Relaxed point defects in Cu3P2K3 (R-3m)

Each is one defect in a periodic cell, named by the atoms that it adds and removes. Nearby atoms may have rearranged, and its site needn't be the most stable one. Unless it was free, the lattice is the bulk crystal's, which may come from another functional.

One P vacancy (Cu18K18P11, charge +1), relaxed in r2SCAN:
47
Lattice="-2.8374 -8.1908 6.637 -8.5121 1.6382 6.637 -8.5121 -1.6382 -6.637" pbc="T T T"
K -8.493 -1.638 -4.784
K -8.517 -4.818 -1.777
P -11.346 -6.538 -1.542
P -14.186 -1.642 -1.513
Cu -12.738 -7.38 -0.007
Cu -9.939 -7.366 -0.007
Cu -11.334 -4.896 -0.032
Cu -12.743 -2.462 -0.029
Cu -4.266 -2.456 -0.045
Cu -15.611 -2.448 0.008
Cu -2.819 0.001 0
Cu -7.307 -2.344 0.136
Cu -8.526 -0.262 0.13
Cu -9.731 -2.355 0.162
P -5.721 -3.248 1.422
P -8.536 -8.191 1.532
P -11.299 -3.253 1.47
K -14.202 -4.923 1.771
K -11.379 0.037 1.84
K -5.655 0.051 1.846
K -8.479 -4.943 1.865
K -11.376 -6.374 3.193
K -14.036 -1.755 3.211
K -2.988 -1.754 3.178
K -5.702 -6.579 3.369
K -16.965 -6.499 3.382
K -8.514 -1.625 3.399
K -11.326 -3.277 4.822
K -5.691 -3.285 4.782
K -14.116 -8.246 4.861
K -8.589 -8.23 4.862
P -14.227 -4.922 5.081
P -11.346 0.009 5.109
P -8.485 -4.912 5.154
Cu -17.028 -8.187 6.637
Cu -9.938 -5.76 6.6
Cu -15.632 -5.732 6.63
Cu -12.803 -5.735 6.591
Cu -14.19 -3.286 6.601
Cu -9.931 -0.806 6.642
Cu -7.056 -5.754 6.654
Cu -8.508 -3.268 6.674
P -11.378 -6.627 8.041
P -5.615 -6.565 8.177
P -8.518 -1.606 8.182
K -11.35 -3.332 8.43
K -11.334 -6.54 11.397

One P vacancy (Cu18K18P11, charge -1), relaxed in r2SCAN:
47
Lattice="-2.8374 -8.1908 6.637 -8.5121 1.6382 6.637 -8.5121 -1.6382 -6.637" pbc="T T T"
K -8.486 -1.617 -4.862
K -8.533 -4.68 -1.762
P -11.322 -6.605 -1.578
P -14.178 -1.644 -1.583
Cu -11.392 -4.965 -0.063
Cu -12.794 -2.503 -0.06
Cu -4.261 -2.472 -0.068
Cu -9.897 -7.378 -0.034
Cu -14.141 -0.016 -0.047
Cu -9.724 -2.352 0.442
Cu -7.337 -2.343 0.358
Cu -8.541 -0.302 0.461
P -8.481 -8.212 1.486
P -11.443 -3.367 1.465
P -5.625 -3.298 1.461
K -14.267 -4.934 1.777
K -8.499 -4.949 1.81
K -11.349 0.002 1.845
K -5.682 0.043 1.797
K -11.436 -6.361 3.197
K -14.079 -1.753 3.203
K -2.989 -1.701 3.162
K -5.727 -6.59 3.313
K -16.945 -6.509 3.406
K -8.461 -1.684 3.524
K -11.333 -3.252 4.819
K -5.654 -3.313 4.78
K -13.938 -8.342 4.928
K -8.75 -8.302 4.87
P -14.218 -4.905 5.038
P -8.467 -4.914 5.075
P -11.373 0.051 5.079
Cu -5.664 -8.155 6.611
Cu -15.596 -5.746 6.58
Cu -12.799 -5.656 6.601
Cu -9.919 -5.667 6.582
Cu -7.068 -5.742 6.612
Cu -4.233 -5.736 6.609
Cu -14.153 -3.292 6.597
Cu -8.502 -3.275 6.614
Cu -9.954 -0.75 6.617
Cu -7.073 -0.818 6.592
P -11.346 -6.471 8.058
P -8.514 -1.597 8.105
P -5.649 -6.539 8.157
K -11.311 -3.272 8.451
K -11.341 -6.56 11.351

One P vacancy (Cu18K18P11, charge -3), relaxed in r2SCAN:
47
Lattice="-2.8374 -8.1908 6.637 -8.5121 1.6382 6.637 -8.5121 -1.6382 -6.637" pbc="T T T"
K -8.51 -1.592 -4.875
K -8.507 -4.629 -1.767
P -11.288 -6.67 -1.581
P -14.202 -1.627 -1.576
Cu -4.405 -2.482 -0.081
Cu -9.852 -7.397 -0.033
Cu -11.363 -5.081 -0.008
Cu -5.687 -4.826 -0.038
Cu -12.762 -2.426 -0.037
Cu -14.121 -0.009 -0.03
Cu -9.744 -2.311 0.267
Cu -8.58 -0.28 0.28
Cu -7.259 -2.388 0.354
P -11.393 -3.395 1.415
P -8.432 -8.199 1.502
P -5.569 -3.334 1.642
K -14.265 -4.912 1.81
K -8.511 -4.928 1.794
K -11.29 -0.015 1.844
K -5.689 0.009 1.803
K -14.04 -1.706 3.165
K -3.014 -1.732 3.189
K -5.729 -6.527 3.263
K -11.431 -6.354 3.257
K -16.952 -6.521 3.42
K -8.424 -1.699 3.43
K -14.039 -8.297 4.789
K -11.356 -3.231 4.823
K -8.788 -8.298 4.887
K -5.618 -3.297 4.891
P -8.486 -4.868 5.021
P -14.153 -4.869 5.092
P -11.447 0.018 5.085
Cu -5.691 -8.168 6.594
Cu -12.726 -5.806 6.582
Cu -4.257 -5.753 6.589
Cu -15.516 -5.742 6.616
Cu -7.128 -5.746 6.57
Cu -9.849 -5.622 6.624
Cu -8.523 -3.265 6.604
Cu -7.122 -0.808 6.56
Cu -9.972 -0.739 6.605
P -11.232 -6.519 8.076
P -5.714 -6.523 8.121
P -8.537 -1.595 8.098
K -11.328 -3.3 8.45
K -11.382 -6.599 11.331

One P vacancy (Cu18K18P11, charge -2, atomic moments summing to 0.5 μB), relaxed in r2SCAN:
47
Lattice="-2.8374 -8.1908 6.637 -8.5121 1.6382 6.637 -8.5121 -1.6382 -6.637" pbc="T T T"
K -8.49 -1.61 -4.875
K -8.506 -4.633 -1.752
P -11.303 -6.629 -1.571
P -14.184 -1.633 -1.576
Cu -4.296 -2.479 -0.062
Cu -9.877 -7.388 -0.029
Cu -11.367 -5.01 -0.032
Cu -12.78 -2.467 -0.04
Cu -14.127 -0.013 -0.034
Cu -9.726 -2.35 0.379
Cu -7.299 -2.378 0.411
Cu -8.549 -0.309 0.397
P -8.456 -8.205 1.499
P -11.425 -3.379 1.458
P -5.57 -3.332 1.549
K -14.258 -4.933 1.788
K -8.501 -4.944 1.81
K -11.322 -0.008 1.841
K -5.685 0.029 1.812
K -11.43 -6.364 3.225
K -14.054 -1.743 3.184
K -2.998 -1.725 3.179
K -5.734 -6.577 3.302
K -16.928 -6.502 3.431
K -8.472 -1.677 3.505
K -11.346 -3.251 4.831
K -5.636 -3.304 4.832
K -13.97 -8.321 4.869
K -8.775 -8.326 4.894
P -14.197 -4.894 5.047
P -8.475 -4.903 5.059
P -11.394 0.034 5.079
Cu -5.672 -8.172 6.617
Cu -15.554 -5.743 6.601
Cu -12.786 -5.688 6.611
Cu -9.898 -5.667 6.594
Cu -7.091 -5.746 6.603
Cu -4.248 -5.749 6.596
Cu -14.164 -3.275 6.612
Cu -8.508 -3.278 6.615
Cu -7.074 -0.817 6.593
Cu -9.954 -0.748 6.616
P -11.308 -6.497 8.065
P -5.674 -6.536 8.147
P -8.515 -1.602 8.105
K -11.3 -3.3 8.466
K -11.355 -6.568 11.347

One P vacancy (Cu18K18P11, atomic moments summing to 0.4 μB), relaxed in r2SCAN:
47
Lattice="-2.8374 -8.1908 6.637 -8.5121 1.6382 6.637 -8.5121 -1.6382 -6.637" pbc="T T T"
K -8.49 -1.628 -4.844
K -8.522 -4.725 -1.761
P -11.335 -6.563 -1.565
P -14.192 -1.63 -1.548
Cu -11.382 -4.924 -0.057
Cu -12.785 -2.484 -0.05
Cu -4.237 -2.458 -0.053
Cu -9.918 -7.363 -0.026
Cu -7.332 -2.345 0.322
Cu -8.53 -0.284 0.321
Cu -9.722 -2.356 0.351
P -5.64 -3.287 1.438
P -8.509 -8.188 1.507
P -11.401 -3.318 1.472
K -14.24 -4.941 1.773
K -8.487 -4.941 1.841
K -11.363 0.021 1.83
K -5.666 0.046 1.828
K -11.399 -6.386 3.19
K -14.069 -1.754 3.204
K -2.968 -1.729 3.166
K -5.717 -6.587 3.329
K -16.949 -6.5 3.396
K -8.507 -1.629 3.471
K -11.334 -3.273 4.818
K -5.68 -3.295 4.767
K -14.013 -8.303 4.885
K -8.683 -8.293 4.869
P -14.222 -4.922 5.053
P -8.487 -4.921 5.108
P -11.346 0.029 5.082
Cu -17.009 -8.185 6.616
Cu -5.667 -8.174 6.612
Cu -15.605 -5.737 6.608
Cu -12.795 -5.685 6.596
Cu -9.923 -5.727 6.601
Cu -7.061 -5.747 6.616
Cu -4.231 -5.737 6.611
Cu -14.157 -3.301 6.596
Cu -8.508 -3.272 6.629
Cu -9.932 -0.787 6.618
Cu -7.088 -0.813 6.622
P -11.367 -6.534 8.063
P -8.516 -1.613 8.141
P -5.638 -6.554 8.152
K -11.319 -3.304 8.443
K -11.339 -6.534 11.376

One P vacancy (Cu18K18P11, charge +1), relaxed in HSE06:
47
Lattice="-2.8374 -8.1908 6.637 -8.5121 1.6382 6.637 -8.5121 -1.6382 -6.637" pbc="T T T"
K -8.495 -1.639 -4.751
K -8.525 -4.833 -1.834
P -11.348 -6.544 -1.565
P -14.188 -1.64 -1.533
Cu -11.333 -4.892 -0.052
Cu -4.271 -2.448 -0.053
Cu -12.738 -7.374 -0.002
Cu -9.94 -7.366 -0.009
Cu -12.742 -2.459 -0.036
Cu -15.611 -2.443 0.012
Cu -7.29 -2.356 0.136
Cu -8.524 -0.243 0.123
Cu -9.744 -2.366 0.153
P -5.706 -3.254 1.45
P -11.309 -3.264 1.489
P -8.544 -8.194 1.554
K -14.207 -4.926 1.804
K -8.478 -4.943 1.912
K -11.375 0.036 1.891
K -5.658 0.063 1.898
K -11.377 -6.372 3.197
K -14.031 -1.755 3.215
K -2.986 -1.755 3.178
K -5.709 -6.587 3.365
K -16.964 -6.496 3.379
K -8.517 -1.625 3.394
K -5.694 -3.286 4.746
K -14.131 -8.243 4.805
K -8.575 -8.229 4.806
K -11.323 -3.272 4.788
P -14.232 -4.927 5.065
P -8.478 -4.913 5.139
P -11.342 0.013 5.089
Cu -17.033 -8.188 6.639
Cu -5.651 -8.188 6.64
Cu -9.932 -5.763 6.602
Cu -15.634 -5.739 6.635
Cu -12.802 -5.737 6.591
Cu -14.198 -3.288 6.6
Cu -9.931 -0.798 6.645
Cu -7.056 -5.754 6.667
Cu -8.508 -3.264 6.674
P -11.375 -6.616 8.069
P -5.608 -6.568 8.203
P -8.519 -1.601 8.204
K -11.343 -3.331 8.468
K -11.334 -6.542 11.366

One P vacancy (Cu18K18P11, atomic moments summing to 0.4 μB), relaxed in HSE06:
47
Lattice="-2.8374 -8.1908 6.637 -8.5121 1.6382 6.637 -8.5121 -1.6382 -6.637" pbc="T T T"
K -8.493 -1.628 -4.806
K -8.524 -4.73 -1.812
P -11.335 -6.559 -1.581
P -14.185 -1.632 -1.568
Cu -11.37 -4.918 -0.055
Cu -4.245 -2.46 -0.064
Cu -9.921 -7.364 -0.025
Cu -12.78 -2.482 -0.045
Cu -9.74 -2.361 0.34
Cu -7.313 -2.35 0.32
Cu -8.528 -0.264 0.319
P -8.513 -8.192 1.527
P -11.411 -3.324 1.504
P -5.622 -3.299 1.466
K -14.241 -4.941 1.809
K -8.488 -4.934 1.893
K -11.358 0.017 1.885
K -5.668 0.055 1.881
K -11.394 -6.381 3.195
K -14.061 -1.756 3.205
K -2.964 -1.727 3.168
K -5.72 -6.593 3.328
K -16.949 -6.503 3.395
K -8.508 -1.628 3.457
K -5.677 -3.295 4.735
K -14.028 -8.305 4.831
K -8.676 -8.282 4.818
K -11.335 -3.273 4.776
P -14.226 -4.925 5.035
P -8.481 -4.917 5.092
P -11.345 0.027 5.063
Cu -17.01 -8.186 6.611
Cu -5.667 -8.178 6.614
Cu -7.072 -5.757 6.629
Cu -15.614 -5.738 6.605
Cu -12.801 -5.704 6.587
Cu -9.933 -5.725 6.586
Cu -4.235 -5.735 6.609
Cu -14.169 -3.303 6.592
Cu -8.505 -3.272 6.635
Cu -9.936 -0.791 6.62
Cu -7.089 -0.806 6.615
P -11.365 -6.513 8.09
P -5.632 -6.558 8.173
P -8.51 -1.605 8.159
K -11.309 -3.305 8.484
K -11.336 -6.533 11.34

One P vacancy (Cu18K18P11, charge -1), relaxed in HSE06:
47
Lattice="-2.8374 -8.1908 6.637 -8.5121 1.6382 6.637 -8.5121 -1.6382 -6.637" pbc="T T T"
K -8.492 -1.619 -4.797
K -8.529 -4.672 -1.821
P -11.326 -6.599 -1.595
P -14.175 -1.645 -1.6
Cu -11.386 -4.954 -0.064
Cu -12.788 -2.501 -0.057
Cu -4.269 -2.463 -0.074
Cu -14.145 -0.013 -0.051
Cu -9.9 -7.378 -0.041
Cu -7.323 -2.348 0.367
Cu -9.737 -2.361 0.452
Cu -8.533 -0.277 0.469
P -8.482 -8.207 1.501
P -11.464 -3.375 1.502
P -5.601 -3.31 1.487
K -14.266 -4.94 1.814
K -5.684 0.046 1.843
K -8.497 -4.938 1.866
K -11.34 0.001 1.886
K -11.428 -6.367 3.205
K -14.086 -1.748 3.209
K -2.975 -1.696 3.171
K -5.73 -6.595 3.31
K -16.943 -6.515 3.402
K -8.465 -1.676 3.511
K -5.655 -3.315 4.739
K -8.751 -8.305 4.824
K -11.335 -3.255 4.781
K -13.936 -8.346 4.879
P -14.216 -4.908 5.017
P -8.472 -4.911 5.055
P -11.368 0.048 5.059
Cu -5.67 -8.161 6.61
Cu -15.594 -5.743 6.579
Cu -12.794 -5.667 6.586
Cu -9.927 -5.683 6.57
Cu -7.078 -5.749 6.61
Cu -4.236 -5.743 6.602
Cu -14.161 -3.286 6.584
Cu -8.502 -3.277 6.611
Cu -9.957 -0.765 6.615
Cu -7.078 -0.813 6.587
P -11.347 -6.44 8.094
P -8.509 -1.6 8.122
P -5.653 -6.542 8.169
K -11.303 -3.277 8.497
K -11.34 -6.557 11.311

One P vacancy (Cu18K18P11, charge -3), relaxed in HSE06:
47
Lattice="-2.8374 -8.1908 6.637 -8.5121 1.6382 6.637 -8.5121 -1.6382 -6.637" pbc="T T T"
K -8.513 -1.596 -4.809
K -8.505 -4.625 -1.811
P -11.282 -6.665 -1.582
P -14.208 -1.62 -1.585
Cu -4.393 -2.475 -0.063
Cu -12.731 -2.437 -0.064
Cu -9.849 -7.397 -0.02
Cu -11.335 -5.041 -0.026
Cu -5.681 -4.835 -0.031
Cu -9.771 -2.342 0.259
Cu -8.592 -0.27 0.254
Cu -7.232 -2.414 0.353
P -8.43 -8.195 1.533
P -11.427 -3.413 1.473
P -5.528 -3.356 1.687
K -14.265 -4.914 1.84
K -8.508 -4.911 1.819
K -5.702 -0.002 1.831
K -11.281 -0.02 1.854
K -14.044 -1.711 3.161
K -3.007 -1.738 3.184
K -5.734 -6.529 3.254
K -11.431 -6.355 3.263
K -16.963 -6.515 3.411
K -8.433 -1.701 3.403
K -14.051 -8.287 4.764
K -8.784 -8.315 4.837
K -11.37 -3.236 4.798
K -5.617 -3.294 4.87
P -8.485 -4.868 5.009
P -14.175 -4.87 5.069
P -11.447 0.029 5.066
Cu -16.954 -8.193 6.615
Cu -5.7 -8.163 6.594
Cu -12.735 -5.791 6.573
Cu -4.238 -5.762 6.598
Cu -15.525 -5.734 6.624
Cu -9.877 -5.662 6.577
Cu -7.119 -5.724 6.581
Cu -8.533 -3.257 6.59
Cu -7.111 -0.789 6.583
Cu -9.975 -0.748 6.591
P -11.238 -6.495 8.101
P -5.71 -6.521 8.136
P -8.54 -1.597 8.109
K -11.309 -3.305 8.483
K -11.38 -6.587 11.317

One P vacancy (Cu18K18P11, charge -2, atomic moments summing to 0.4 μB), relaxed in HSE06:
47
Lattice="-2.8374 -8.1908 6.637 -8.5121 1.6382 6.637 -8.5121 -1.6382 -6.637" pbc="T T T"
K -8.498 -1.612 -4.805
K -8.509 -4.637 -1.799
P -11.301 -6.625 -1.577
P -14.184 -1.632 -1.587
Cu -4.308 -2.468 -0.053
Cu -9.873 -7.383 -0.021
Cu -11.348 -4.984 -0.041
Cu -12.757 -2.47 -0.049
Cu -9.746 -2.363 0.358
Cu -7.269 -2.389 0.421
Cu -8.551 -0.28 0.369
P -8.454 -8.202 1.524
P -11.443 -3.392 1.502
P -5.535 -3.344 1.599
K -14.257 -4.935 1.818
K -8.499 -4.928 1.848
K -5.696 0.024 1.846
K -11.311 -0.012 1.86
K -11.42 -6.365 3.234
K -14.054 -1.745 3.177
K -2.99 -1.724 3.184
K -5.731 -6.574 3.291
K -16.941 -6.508 3.421
K -8.469 -1.681 3.48
K -13.993 -8.316 4.823
K -8.772 -8.332 4.846
K -11.352 -3.257 4.808
K -5.638 -3.305 4.813
P -14.2 -4.89 5.044
P -8.482 -4.901 5.041
P -11.397 0.03 5.062
Cu -16.968 -8.197 6.605
Cu -5.686 -8.172 6.602
Cu -4.236 -5.757 6.604
Cu -15.56 -5.735 6.607
Cu -12.775 -5.717 6.595
Cu -9.906 -5.692 6.579
Cu -7.098 -5.746 6.598
Cu -14.165 -3.26 6.614
Cu -8.511 -3.275 6.605
Cu -9.963 -0.766 6.611
Cu -7.083 -0.802 6.589
P -11.301 -6.47 8.108
P -8.514 -1.604 8.118
P -5.681 -6.542 8.153
K -11.291 -3.297 8.495
K -11.351 -6.569 11.333
